Relaxed point defects in GeNb2O6 (C2/c)

Each is one defect in a periodic cell, named by the atoms that it adds and removes. Nearby atoms may have rearranged, and its site needn't be the most stable one. Unless it was free, the lattice is the bulk crystal's, which may come from another functional.

Li in place of one Ge atom (Ge7LiNb16O48, charge -1), loosely relaxed in r2SCAN:
72
Lattice="-8.3372 -2.4433 -5.572 -8.4631 -2.4433 5.5307 -8.4001 7.3298 -0.0206" pbc="T T T"
O -15.545 4.472 -5.191
Nb -13.939 3.722 -4.594
Li -8.36 -1.838 -4.18
Nb -11.173 1.263 -3.809
O -13.093 0.343 -3.659
O -9.486 2.061 -3.333
O -17.977 4.475 -3.207
O -14.434 2.688 -3.127
O -10.726 -0.226 -2.494
O -19.152 2.168 -2.521
O -10.734 4.649 -2.49
O -7.263 -2.048 -2.269
O -15.639 0.384 -2.294
O -12.046 2.123 -1.958
O -12.066 -2.775 -1.948
O -3.641 -0.332 -1.948
Nb -13.983 -3.704 -1.802
Nb -5.61 -1.28 -1.815
Nb -13.963 1.212 -1.817
Ge -16.894 3.993 -1.586
Ge -16.775 -0.906 -1.423
Ge -8.377 1.539 -1.394
Nb -11.206 -1.256 -1.037
Nb -19.601 1.186 -1.039
Nb -11.202 3.649 -1.011
O -13.122 -0.321 -0.886
O -21.516 2.109 -0.904
O -4.713 2.102 -0.857
O -13.125 4.563 -0.869
O -17.914 0.391 -0.562
O -9.524 -2.039 -0.547
O -9.521 2.835 -0.544
O -14.466 -2.664 -0.351
O -6.044 -0.223 -0.348
O -14.436 2.211 -0.341
O -6.012 4.613 -0.314
O -19.151 -2.189 0.267
O -10.766 0.237 0.289
O -19.172 2.68 0.268
O -10.737 5.133 0.292
O -15.678 -0.381 0.476
O -7.278 2.063 0.494
O -15.65 4.536 0.549
O -12.094 -2.104 0.798
O -20.48 0.345 0.794
O -3.676 0.348 0.827
O -12.061 2.784 0.82
Nb -13.987 -1.181 0.959
Nb -5.589 1.257 0.97
Nb -14.007 3.718 0.971
Ge -8.42 -1.511 1.352
Ge -16.807 0.92 1.351
Ge -8.406 3.36 1.371
Nb -19.626 3.718 1.739
Nb -11.229 1.259 1.756
Nb -11.239 6.158 1.762
O -13.15 0.343 1.891
O -21.577 2.798 1.888
O -13.153 5.233 1.918
O -9.591 -2.78 2.157
O -9.544 2.063 2.222
O -14.48 -2.184 2.422
O -6.063 0.241 2.437
O -14.457 2.683 2.437
O -10.783 -0.231 3.073
O -7.321 -2.044 3.292
O -15.702 0.38 3.259
O -12.097 2.094 3.598
Nb -14.012 1.179 3.746
Ge -16.756 3.993 4.295
Nb -11.234 -1.289 4.531
O -9.579 -2.047 5.023

Li in place of one Ge atom (Ge7LiNb16O48, charge +1), loosely relaxed in r2SCAN:
72
Lattice="-8.3372 -2.4433 -5.572 -8.4631 -2.4433 5.5307 -8.4001 7.3298 -0.0206" pbc="T T T"
Nb -13.986 3.68 -4.646
Li -8.374 -1.81 -4.174
Nb -11.173 1.298 -3.819
O -13.079 0.368 -3.658
O -9.481 2.068 -3.342
O -9.651 -2.729 -3.054
O -14.457 2.706 -3.133
O -10.729 -0.209 -2.452
O -19.158 2.184 -2.536
O -10.717 4.64 -2.522
O -7.241 -2.061 -2.316
O -15.607 0.384 -2.275
O -12.027 2.147 -1.964
O -12.122 -2.774 -1.906
O -3.677 -0.33 -1.926
Nb -14 -3.684 -1.827
Nb -5.619 -1.253 -1.759
Nb -13.942 1.222 -1.836
Ge -16.83 4.011 -1.598
Ge -16.742 -0.891 -1.38
Ge -8.383 1.547 -1.388
Nb -19.602 1.174 -1.065
Nb -11.204 -1.237 -1.023
O -21.545 2.122 -0.958
Nb -11.177 3.673 -1.033
O -13.047 -0.334 -0.883
O -4.727 2.098 -0.862
O -13.092 4.585 -0.876
O -17.921 0.413 -0.57
O -9.495 2.877 -0.543
O -14.475 -2.654 -0.387
O -9.374 -1.906 -0.252
O -6.114 -0.229 -0.308
O -14.381 2.18 -0.329
O -6.033 4.609 -0.324
O -23.988 2.108 0.239
O -19.184 2.736 0.222
O -19.172 -2.195 0.275
O -10.745 0.255 0.295
O -10.707 5.167 0.307
O -15.556 4.441 0.399
O -15.676 -0.372 0.468
O -7.28 2.08 0.488
O -12.093 -2.1 0.811
O -20.484 0.377 0.772
O -3.703 0.352 0.833
O -12.021 2.791 0.835
Nb -13.993 -1.167 0.965
Nb -5.596 1.284 0.983
Nb -13.817 3.629 1.004
Ge -8.416 3.377 1.348
Ge -8.419 -2.137 1.359
Ge -16.801 0.933 1.365
Nb -19.805 3.631 1.691
Nb -11.174 1.203 1.807
Nb -11.233 6.176 1.776
O -13.155 0.356 1.894
O -21.593 2.784 1.868
O -13.158 5.251 1.903
O -9.527 2.063 2.21
O -18.085 4.469 2.298
O -14.468 -2.19 2.415
O -6.062 0.283 2.449
O -14.462 2.728 2.457
O -7.476 -1.899 2.986
O -10.754 -0.262 3.079
O -15.698 0.386 3.234
O -12.099 2.091 3.587
Nb -14.014 1.149 3.732
Ge -16.831 4.001 4.286
Nb -11.257 -1.309 4.558
O -9.613 -2.079 5.08

Li in place of one Ge atom (Ge7LiNb16O48, atomic moments summing to 0.8 μB), loosely relaxed in r2SCAN:
72
Lattice="-8.3372 -2.4433 -5.572 -8.4631 -2.4433 5.5307 -8.4001 7.3298 -0.0206" pbc="T T T"
Nb -13.959 3.709 -4.614
Li -8.364 -1.83 -4.181
Nb -11.174 1.281 -3.815
O -13.088 0.352 -3.656
O -9.486 2.064 -3.334
O -9.618 -2.795 -3.12
O -14.441 2.699 -3.129
O -10.726 -0.223 -2.481
O -19.16 2.173 -2.529
O -10.722 4.649 -2.503
O -7.253 -2.054 -2.292
O -15.62 0.378 -2.277
O -12.036 2.134 -1.959
O -12.097 -2.773 -1.927
O -3.655 -0.33 -1.936
Nb -13.991 -3.701 -1.801
Nb -5.613 -1.265 -1.791
Nb -13.957 1.215 -1.827
Ge -16.868 4.013 -1.565
Ge -16.743 -0.899 -1.375
Ge -8.377 1.542 -1.383
Nb -19.599 1.17 -1.055
Nb -11.206 -1.249 -1.041
Nb -11.194 3.662 -1.02
O -13.085 -0.323 -0.881
O -21.527 2.113 -0.932
O -4.72 2.097 -0.859
O -13.108 4.575 -0.877
O -17.917 0.4 -0.566
O -9.51 2.857 -0.537
O -14.471 -2.66 -0.364
O -9.467 -1.991 -0.417
O -6.08 -0.229 -0.329
O -14.419 2.203 -0.339
O -6.012 4.611 -0.314
O -19.184 2.705 0.245
O -19.162 -2.19 0.269
O -10.751 0.24 0.29
O -23.988 2.07 0.279
O -10.72 5.148 0.299
O -15.68 -0.38 0.47
O -7.279 2.065 0.486
O -15.624 4.499 0.476
O -12.093 -2.104 0.807
O -3.691 0.349 0.829
O -20.48 0.361 0.783
O -12.057 2.79 0.826
Nb -13.986 -1.171 0.965
Nb -5.592 1.264 0.981
Nb -13.924 3.673 0.989
Ge -8.418 3.369 1.343
Ge -8.418 -1.786 1.356
Ge -16.799 0.927 1.377
Nb -19.705 3.674 1.715
Nb -11.202 1.237 1.774
Nb -11.234 6.164 1.768
O -13.157 0.352 1.892
O -21.572 2.797 1.876
O -13.16 5.238 1.908
O -9.541 2.068 2.202
O -18.017 4.517 2.214
O -14.472 -2.184 2.42
O -6.073 0.249 2.44
O -14.458 2.702 2.448
O -10.776 -0.243 3.069
O -7.388 -1.99 3.157
O -15.703 0.384 3.248
O -12.1 2.088 3.592
Nb -14.011 1.161 3.749
Ge -16.785 4.009 4.256
Nb -11.241 -1.298 4.542
O -9.588 -2.056 5.039

Si in place of one Nb atom (Ge8Nb15O48Si, charge -1), loosely relaxed in r2SCAN:
72
Lattice="-8.3372 -2.4433 -5.572 -8.4631 -2.4433 5.5307 -8.4001 7.3298 -0.0206" pbc="T T T"
O -15.594 4.562 -5.043
Nb -13.896 3.713 -4.54
Ge -8.104 -1.448 -3.838
Nb -11.302 1.165 -3.829
O -13.113 0.297 -3.663
O -13.166 5.249 -3.491
O -17.824 4.566 -3.367
O -9.563 2.044 -3.312
O -14.441 2.647 -3.167
O -10.732 -0.225 -2.462
O -19.079 2.224 -2.49
O -10.7 4.662 -2.491
O -7.027 -1.982 -2.222
O -15.667 0.346 -2.187
O -12.007 -2.776 -1.97
O -12.072 2.136 -1.977
Nb -13.952 -3.671 -1.855
Si -5.396 -1.259 -1.915
O -3.751 -0.409 -1.932
Nb -13.977 1.112 -1.829
Ge -8.565 1.526 -1.596
Ge -16.79 -0.942 -1.374
Ge -16.536 4.061 -1.271
Nb -19.626 1.203 -1.06
Nb -11.174 -1.274 -0.993
Nb -11.307 3.688 -1.049
O -13.153 4.692 -0.958
O -21.518 2.134 -0.881
O -4.761 2.133 -0.869
O -13.137 -0.341 -0.834
O -9.473 -1.991 -0.564
O -9.585 2.828 -0.569
O -5.928 -0.331 -0.531
O -17.961 0.361 -0.53
O -14.43 -2.669 -0.37
O -14.43 2.266 -0.421
O -6.088 4.703 -0.359
O -19.189 -2.221 0.233
O -10.782 0.242 0.303
O -19.207 2.663 0.296
O -10.725 5.12 0.318
O -15.731 -0.483 0.533
O -7.303 1.983 0.524
O -15.671 4.558 0.498
Nb -5.671 1.052 0.738
O -12.092 -2.115 0.81
O -20.513 0.338 0.792
O -3.64 0.332 0.815
O -12.102 2.799 0.786
Nb -13.953 3.734 0.932
Nb -14.012 -1.247 1.027
Ge -8.491 3.315 1.197
Ge -16.889 0.873 1.299
Ge -8.392 -1.489 1.448
Nb -11.269 1.252 1.767
Nb -19.628 3.714 1.761
Nb -11.133 6.191 1.775
O -13.214 0.331 1.897
O -13.107 5.208 1.907
O -9.595 -2.782 2.13
O -9.607 2.076 2.196
O -6.05 0.171 2.367
O -14.478 2.693 2.372
O -14.369 -2.335 2.484
O -10.867 -0.249 3.053
O -7.298 -2.079 3.307
O -15.754 0.386 3.259
O -12.144 2.13 3.581
Nb -14.092 1.203 3.726
Ge -16.719 3.978 4.362
Nb -11.28 -1.322 4.526
O -9.624 -2.082 4.878

Si in place of one Nb atom (Ge8Nb15O48Si, charge +1), loosely relaxed in r2SCAN:
72
Lattice="-8.3372 -2.4433 -5.572 -8.4631 -2.4433 5.5307 -8.4001 7.3298 -0.0206" pbc="T T T"
O -15.584 4.527 -5.141
Nb -13.906 3.752 -4.561
Ge -8.345 -1.505 -4.345
Nb -11.278 1.204 -3.841
O -13.108 0.31 -3.66
O -13.103 5.274 -3.504
O -9.554 2.024 -3.293
O -14.458 2.683 -3.172
O -17.633 4.451 -3.036
O -10.742 -0.274 -2.498
O -19.059 2.19 -2.474
O -10.679 4.658 -2.497
O -6.895 -1.924 -2.296
O -15.68 0.346 -2.168
O -12.049 2.124 -1.983
O -12.022 -2.796 -1.933
Si -5.309 -1.218 -1.892
O -3.689 -0.401 -1.886
Nb -14.017 1.146 -1.914
Nb -13.953 -3.669 -1.833
Ge -8.535 1.51 -1.573
Ge -16.829 -0.955 -1.421
Ge -16.646 4.754 -1.439
Nb -11.296 3.67 -1.076
Nb -11.366 -1.178 -1.034
Nb -19.621 1.181 -1.045
O -13.106 4.694 -0.961
O -13.174 -0.357 -0.853
O -21.494 2.134 -0.873
O -4.701 2.109 -0.862
O -9.569 -1.92 -0.458
O -5.87 -0.351 -0.483
O -17.958 0.339 -0.519
O -9.572 2.819 -0.55
O -14.399 2.236 -0.438
O -14.452 -2.715 -0.337
O -19.162 -2.22 0.235
O -15.806 4.417 0.222
O -10.818 0.282 0.278
O -19.136 2.683 0.279
O -10.679 5.131 0.346
O -7.277 1.959 0.52
O -15.732 -0.514 0.566
O -12.09 -2.119 0.831
O -20.505 0.354 0.804
Nb -5.642 1.059 0.768
O -12.133 2.824 0.778
O -3.566 0.32 0.894
Nb -13.982 3.713 0.856
Nb -14.026 -1.253 1.063
Ge -8.498 3.305 1.156
Ge -16.876 0.852 1.293
Ge -8.412 -1.517 1.515
Nb -19.627 3.701 1.725
Nb -11.283 1.279 1.754
Nb -11.184 6.117 1.79
O -13.195 0.337 1.901
O -13.059 5.208 1.863
O -9.601 2.06 2.203
O -9.596 -2.771 2.296
O -14.471 2.711 2.328
O -6.033 0.17 2.397
O -14.307 -2.296 2.545
O -10.82 -0.266 3.046
O -15.669 5.196 3.187
O -15.727 0.373 3.285
O -12.133 2.121 3.575
Nb -14.073 1.202 3.717
Ge -16.799 3.924 4.172
Nb -11.278 -1.284 4.511
O -9.559 -2.07 5.084
O -14.504 2.259 5.167

Si in place of one Nb atom (Ge8Nb15O48Si, atomic moments summing to 0.8 μB), loosely relaxed in r2SCAN:
72
Lattice="-8.3372 -2.4433 -5.572 -8.4631 -2.4433 5.5307 -8.4001 7.3298 -0.0206" pbc="T T T"
O -15.595 4.529 -5.113
Nb -13.921 3.738 -4.549
Ge -8.348 -1.491 -4.282
Nb -11.294 1.201 -3.843
O -13.111 0.318 -3.656
O -13.123 5.265 -3.497
O -9.555 2.035 -3.308
O -14.449 2.672 -3.16
O -17.737 4.516 -3.227
O -10.748 -0.244 -2.48
O -19.061 2.219 -2.478
O -10.68 4.66 -2.491
O -6.965 -1.93 -2.249
O -15.665 0.346 -2.162
O -12.054 2.132 -1.98
O -12.009 -2.784 -1.948
Si -5.367 -1.239 -1.907
O -3.715 -0.403 -1.898
Nb -13.99 1.118 -1.866
Nb -13.946 -3.665 -1.846
Ge -8.548 1.511 -1.592
Ge -16.841 -0.946 -1.453
Ge -16.596 4.4 -1.435
Nb -19.631 1.199 -1.055
Nb -11.307 3.68 -1.07
Nb -11.255 -1.229 -1.017
O -13.125 4.691 -0.954
O -21.498 2.136 -0.877
O -4.709 2.115 -0.86
O -13.135 -0.349 -0.839
O -9.577 2.821 -0.553
O -9.497 -1.979 -0.535
O -5.89 -0.335 -0.502
O -17.954 0.356 -0.524
O -14.404 2.262 -0.428
O -14.428 -2.694 -0.349
O -19.174 -2.221 0.238
O -10.778 0.249 0.298
O -19.153 2.679 0.292
O -10.696 5.129 0.324
O -15.721 4.518 0.417
O -7.285 1.973 0.524
O -15.717 -0.492 0.567
O -12.074 -2.117 0.825
O -20.505 0.357 0.8
Nb -5.653 1.059 0.754
O -12.099 2.809 0.787
O -3.6 0.326 0.865
Nb -13.979 3.732 0.896
Nb -14.019 -1.25 1.044
Ge -8.505 3.312 1.145
Ge -16.895 0.859 1.261
Ge -8.394 -1.506 1.456
Nb -11.278 1.273 1.748
Nb -19.629 3.707 1.743
Nb -11.158 6.154 1.768
O -13.183 0.333 1.907
O -13.076 5.206 1.886
O -9.591 2.062 2.215
O -9.589 -2.776 2.266
O -6.033 0.176 2.386
O -14.46 2.7 2.362
O -14.327 -2.313 2.517
O -10.826 -0.262 3.053
O -7.285 -2.088 3.251
O -15.726 0.371 3.296
O -12.118 2.124 3.581
Nb -14.08 1.206 3.716
Ge -16.805 3.962 4.174
Nb -11.289 -1.292 4.506
O -9.575 -2.055 5.053
O -14.506 2.251 5.177

Ru in place of one Nb atom (Ge8Nb15O48Ru, charge -3), loosely relaxed in r2SCAN:
72
Lattice="-8.3372 -2.4433 -5.572 -8.4631 -2.4433 5.5307 -8.4001 7.3298 -0.0206" pbc="T T T"
O -15.65 4.55 -4.898
Nb -14.074 3.61 -4.696
Ge -8.162 -1.46 -3.818
Nb -11.289 1.226 -3.783
O -13.061 0.296 -3.615
O -9.485 -2.768 -3.285
O -9.549 2.094 -3.267
O -14.431 2.601 -3.158
O -19.09 2.223 -2.473
O -10.686 -0.244 -2.422
O -10.689 4.674 -2.419
O -7.218 -2.043 -2.226
O -15.651 0.338 -2.166
Ru -5.319 -1.249 -2.011
Nb -14.022 -3.679 -1.9
O -12.03 -2.796 -1.939
Nb -13.988 1.138 -1.864
O -12.025 2.091 -1.942
O -3.562 -0.246 -1.844
Ge -8.508 1.516 -1.594
Ge -16.884 -0.927 -1.508
Ge -16.614 3.987 -1.328
Nb -11.204 -1.282 -0.997
Nb -19.655 1.293 -0.983
Nb -11.28 3.65 -0.995
O -13.103 -0.357 -0.854
O -21.578 2.078 -0.906
O -4.689 2.167 -0.828
O -13.055 4.508 -0.838
O -9.506 -2.063 -0.492
O -17.956 0.374 -0.526
O -9.517 2.806 -0.514
O -14.462 -2.699 -0.378
O -5.946 -0.237 -0.435
O -14.404 2.206 -0.382
O -6.129 4.625 -0.405
O -19.05 -2.201 0.335
O -10.759 0.21 0.339
O -10.683 5.117 0.344
O -19.236 2.63 0.361
O -15.669 4.508 0.447
O -15.754 -0.415 0.532
O -7.284 2.031 0.57
O -12.077 -2.125 0.833
O -20.511 0.26 0.774
Nb -5.644 1.104 0.769
O -12.056 2.777 0.839
Nb -14.052 -1.19 0.908
O -3.593 0.359 0.854
Nb -13.958 3.73 0.905
Ge -16.962 0.905 1.191
Ge -8.491 3.349 1.164
Ge -8.539 -1.563 1.278
Nb -11.239 1.244 1.806
O -21.584 2.626 1.791
Nb -11.168 6.17 1.786
O -13.15 0.347 1.895
Nb -19.906 3.689 1.889
O -13.116 5.214 1.906
O -9.545 2.087 2.238
O -17.964 4.429 2.152
O -14.382 -2.226 2.362
O -6.054 0.198 2.411
O -14.458 2.677 2.368
O -10.76 -0.178 3.109
O -15.698 5.21 3.215
O -15.682 0.333 3.297
Nb -14.019 1.152 3.649
O -12.107 2.139 3.593
Ge -16.985 3.897 3.805
Nb -11.152 -1.232 4.626
O -9.524 -2.101 4.811

Ru in place of one Nb atom (Ge8Nb15O48Ru, charge -1, atomic moments summing to 1.9 μB), loosely relaxed in r2SCAN:
72
Lattice="-8.3372 -2.4433 -5.572 -8.4631 -2.4433 5.5307 -8.4001 7.3298 -0.0206" pbc="T T T"
O -15.613 4.533 -5.063
Nb -13.911 3.675 -4.579
Ge -8.205 -1.502 -3.94
Nb -11.267 1.194 -3.806
O -13.102 0.321 -3.642
O -17.863 4.531 -3.385
O -9.544 2.061 -3.305
O -14.42 2.67 -3.138
O -10.721 -0.239 -2.47
O -19.1 2.207 -2.517
O -10.722 4.655 -2.502
O -7.181 -2.044 -2.263
O -15.664 0.369 -2.19
O -12.023 -2.787 -1.966
O -12.048 2.107 -1.96
Ru -5.446 -1.243 -1.933
O -3.648 -0.352 -1.929
Nb -13.947 -3.643 -1.847
Nb -13.989 1.128 -1.833
Ge -16.887 -0.925 -1.563
Ge -8.526 1.518 -1.587
Ge -16.63 4.007 -1.232
Nb -19.652 1.21 -1.078
Nb -11.284 3.667 -1.059
Nb -11.176 -1.278 -1.001
O -21.505 2.119 -0.898
O -13.099 4.554 -0.855
O -13.136 -0.348 -0.843
O -4.731 2.13 -0.848
O -9.514 -2.05 -0.586
O -17.956 0.362 -0.544
O -9.556 2.814 -0.531
O -6.007 -0.253 -0.374
O -14.43 2.236 -0.388
O -6.069 4.684 -0.356
O -14.434 -2.704 -0.335
O -19.156 -2.205 0.26
O -10.763 0.24 0.292
O -19.141 2.669 0.268
O -10.713 5.118 0.298
O -15.715 -0.42 0.543
O -15.683 4.533 0.493
O -7.306 2.034 0.565
O -12.072 -2.109 0.808
O -20.494 0.33 0.79
O -3.645 0.339 0.825
Nb -5.667 1.143 0.826
O -12.079 2.778 0.818
Nb -13.96 3.715 0.939
Nb -14.037 -1.19 0.96
Ge -16.943 0.891 1.187
Ge -8.528 3.359 1.155
Ge -8.329 -1.509 1.557
Nb -19.606 3.719 1.716
Nb -11.179 6.172 1.743
Nb -11.267 1.237 1.755
O -13.168 0.339 1.913
O -21.556 2.77 1.879
O -13.13 5.217 1.9
O -17.967 4.525 2.149
O -9.579 2.078 2.236
O -14.469 -2.212 2.439
O -14.454 2.68 2.4
O -6.066 0.217 2.452
O -10.801 -0.23 3.067
O -7.3 -2.085 3.28
O -15.731 0.379 3.324
O -12.111 2.114 3.59
Nb -14.075 1.174 3.715
Ge -16.749 3.966 4.331
Nb -11.248 -1.278 4.547
O -9.589 -2.057 4.927

Ru in place of one Nb atom (Ge8Nb15O48Ru, charge +1, atomic moments summing to 2 μB), loosely relaxed in r2SCAN:
72
Lattice="-8.3372 -2.4433 -5.572 -8.4631 -2.4433 5.5307 -8.4001 7.3298 -0.0206" pbc="T T T"
O -15.595 4.508 -5.113
Nb -13.923 3.683 -4.578
Ge -8.352 -1.583 -4.21
Nb -11.193 1.253 -3.8
O -13.123 0.308 -3.673
O -9.519 2.05 -3.33
O -17.796 4.466 -3.216
O -14.444 2.682 -3.132
O -10.754 -0.259 -2.495
O -19.108 2.198 -2.504
O -10.734 4.641 -2.503
O -7.16 -1.999 -2.309
O -15.664 0.363 -2.285
O -12.05 -2.787 -1.951
O -12.066 2.093 -1.977
Ru -5.433 -1.224 -1.88
O -3.629 -0.359 -1.901
Nb -13.959 -3.695 -1.805
Nb -14 1.171 -1.828
Ge -16.802 -0.923 -1.417
Ge -8.405 1.515 -1.41
Ge -16.7 4.292 -1.353
Nb -19.611 1.182 -1.056
Nb -11.234 3.627 -1.051
Nb -11.272 -1.235 -1.027
O -13.146 -0.347 -0.866
O -21.51 2.118 -0.895
O -4.711 2.092 -0.866
O -13.133 4.563 -0.888
O -17.93 0.384 -0.55
O -9.558 -2.032 -0.494
O -9.553 2.819 -0.544
O -14.463 -2.69 -0.351
O -5.985 -0.308 -0.399
O -14.475 2.211 -0.381
O -6.036 4.657 -0.342
O -19.163 -2.203 0.262
O -10.783 0.242 0.284
O -19.134 2.689 0.26
O -10.742 5.122 0.301
O -15.751 4.475 0.386
O -15.697 -0.412 0.489
O -7.288 2.008 0.485
O -12.099 -2.117 0.824
O -20.49 0.347 0.799
O -12.119 2.783 0.788
O -3.64 0.322 0.858
Nb -5.598 1.216 0.932
Nb -13.981 3.711 0.927
Nb -14.016 -1.199 0.991
Ge -16.845 0.901 1.316
Ge -8.434 3.329 1.32
Ge -8.392 -1.522 1.47
Nb -11.253 1.261 1.748
Nb -19.62 3.7 1.714
Nb -11.21 6.132 1.754
O -13.169 0.339 1.901
O -21.563 2.794 1.906
O -13.122 5.214 1.878
O -9.582 2.062 2.216
O -17.976 4.53 2.253
O -6.061 0.195 2.41
O -14.461 2.688 2.389
O -14.451 -2.201 2.472
O -10.79 -0.251 3.055
O -7.298 -2.09 3.235
O -15.714 0.377 3.275
O -12.109 2.106 3.584
Nb -14.046 1.181 3.722
Ge -16.831 3.963 4.161
Nb -11.257 -1.244 4.531
O -9.567 -2.056 5.088

Ru in place of one Nb atom (Ge8Nb15O48Ru, charge -2, atomic moments summing to 1 μB), loosely relaxed in r2SCAN:
72
Lattice="-8.3372 -2.4433 -5.572 -8.4631 -2.4433 5.5307 -8.4001 7.3298 -0.0206" pbc="T T T"
O -15.616 4.529 -5.055
Nb -13.912 3.681 -4.575
Ge -8.187 -1.496 -3.882
Nb -11.27 1.191 -3.806
O -13.096 0.326 -3.638
O -17.88 4.533 -3.386
O -9.548 2.066 -3.298
O -14.417 2.668 -3.134
O -10.713 -0.244 -2.469
O -19.106 2.205 -2.518
O -10.719 4.651 -2.502
O -7.236 -2.065 -2.246
O -15.664 0.368 -2.193
O -12.026 -2.788 -1.965
O -12.044 2.097 -1.956
Nb -13.954 -3.637 -1.857
Ru -5.446 -1.238 -1.941
O -3.617 -0.342 -1.923
Nb -13.983 1.121 -1.839
Ge -16.895 -0.919 -1.572
Ge -8.529 1.529 -1.573
Ge -16.633 3.988 -1.244
Nb -19.659 1.217 -1.074
Nb -11.3 3.672 -1.055
Nb -11.171 -1.283 -0.999
O -13.128 -0.348 -0.852
O -21.51 2.118 -0.903
O -4.728 2.135 -0.855
O -13.089 4.516 -0.843
O -9.519 -2.06 -0.58
O -17.958 0.367 -0.544
O -9.557 2.82 -0.523
O -6.027 -0.231 -0.38
O -14.426 2.216 -0.382
O -6.062 4.687 -0.359
O -14.438 -2.705 -0.341
O -19.154 -2.206 0.265
O -10.753 0.237 0.29
O -19.154 2.67 0.275
O -10.709 5.129 0.294
O -15.721 -0.412 0.546
O -15.68 4.523 0.498
O -7.316 2.053 0.563
O -12.071 -2.105 0.805
O -20.492 0.327 0.789
O -3.648 0.342 0.826
Nb -5.677 1.138 0.799
O -12.067 2.774 0.83
Nb -13.951 3.715 0.92
Nb -14.037 -1.191 0.958
Ge -16.945 0.891 1.187
Ge -8.532 3.371 1.158
Ge -8.329 -1.521 1.549
Nb -19.619 3.721 1.727
Nb -11.187 6.175 1.74
Nb -11.263 1.226 1.759
O -13.158 0.353 1.913
O -21.551 2.765 1.864
O -13.133 5.217 1.898
O -17.966 4.517 2.138
O -9.574 2.083 2.241
O -14.443 -2.208 2.416
O -6.07 0.212 2.444
O -14.444 2.68 2.394
O -10.785 -0.218 3.07
O -7.305 -2.089 3.28
O -15.732 0.385 3.328
O -12.104 2.117 3.595
Nb -14.073 1.182 3.705
Ge -16.747 3.968 4.345
Nb -11.248 -1.289 4.542
O -9.581 -2.051 4.912

Ru in place of one Nb atom (Ge8Nb15O48Ru, atomic moments summing to 2.8 μB), loosely relaxed in r2SCAN:
72
Lattice="-8.3372 -2.4433 -5.572 -8.4631 -2.4433 5.5307 -8.4001 7.3298 -0.0206" pbc="T T T"
O -15.602 4.535 -5.065
Nb -13.91 3.663 -4.57
Ge -8.207 -1.524 -3.955
Nb -11.241 1.211 -3.797
O -13.112 0.302 -3.652
O -17.859 4.524 -3.378
O -9.529 2.063 -3.316
O -14.425 2.668 -3.131
O -10.727 -0.229 -2.47
O -19.108 2.208 -2.516
O -10.737 4.643 -2.507
O -7.169 -2.048 -2.253
O -15.656 0.363 -2.206
O -12.035 -2.778 -1.976
O -12.06 2.104 -1.963
Ru -5.452 -1.229 -1.904
O -3.644 -0.35 -1.936
Nb -13.936 -3.669 -1.829
Nb -13.998 1.142 -1.811
Ge -16.892 -0.932 -1.599
Ge -8.515 1.511 -1.601
Ge -16.634 4.014 -1.219
Nb -19.637 1.202 -1.075
Nb -11.271 3.656 -1.056
Nb -11.181 -1.277 -1.002
O -21.507 2.124 -0.89
O -4.735 2.112 -0.854
O -13.124 4.576 -0.884
O -13.14 -0.346 -0.838
O -9.522 -2.054 -0.581
O -17.941 0.362 -0.552
O -9.555 2.807 -0.543
O -14.442 -2.685 -0.355
O -5.998 -0.283 -0.415
O -14.452 2.238 -0.375
O -6.067 4.682 -0.343
O -19.173 -2.199 0.261
O -10.772 0.241 0.293
O -19.143 2.663 0.27
O -10.723 5.11 0.291
O -15.684 4.536 0.495
O -15.692 -0.407 0.56
O -7.288 2.026 0.556
O -12.075 -2.117 0.805
O -20.495 0.336 0.803
O -3.651 0.329 0.815
O -12.094 2.781 0.806
Nb -5.633 1.203 0.882
Nb -14.028 -1.184 0.952
Nb -13.967 3.711 0.963
Ge -16.931 0.909 1.17
Ge -8.518 3.353 1.151
Ge -8.331 -1.5 1.56
Nb -19.599 3.718 1.718
Nb -11.18 6.167 1.739
Nb -11.273 1.24 1.752
O -13.17 0.338 1.914
O -21.58 2.792 1.916
O -13.128 5.214 1.896
O -9.578 2.08 2.231
O -17.965 4.524 2.168
O -14.464 -2.233 2.442
O -6.069 0.19 2.4
O -14.468 2.682 2.412
O -10.797 -0.224 3.066
O -7.294 -2.08 3.275
O -15.724 0.377 3.327
O -12.114 2.117 3.592
Nb -14.073 1.171 3.724
Ge -16.758 3.973 4.317
Nb -11.242 -1.27 4.543
O -9.581 -2.044 4.951
